Relaxed point defects in Sc3PtGe2Ga3 (P-62m)

Each is one defect in a periodic cell, named by the atoms that it adds and removes. Nearby atoms may have rearranged, and its site needn't be the most stable one. Unless it was free, the lattice is the bulk crystal's, which may come from another functional.

One interstitial H atom (Ga6Ge4HPt2Sc6), relaxed in r2SCAN with the lattice free:
19
Lattice="-3.3605 -5.9049 0 6.721 0 0 0 0 8.0092" pbc="T T T"
Ga 1.684 -5.86 1.984
Ga 4.183 -4.445 1.984
Ge -0.005 -3.899 1.984
Ge 3.355 -1.917 1.984
Ga 0.823 -1.371 1.984
Pt 3.328 -5.86 3.982
Sc 1.986 -3.404 3.983
Sc 5.347 -2.412 3.983
Sc -0.574 -5.86 4.09
H -1.107 -5.86 5.989
Ga 1.737 -5.86 5.989
Ga 4.157 -4.411 5.989
Ge 0.029 -3.823 5.989
Ge 3.389 -1.992 5.989
Ga 0.796 -1.404 5.989
Sc -0.574 -5.86 7.888
Pt 3.328 -5.86 7.995
Sc 1.986 -3.404 7.994
Sc 5.347 -2.412 7.994
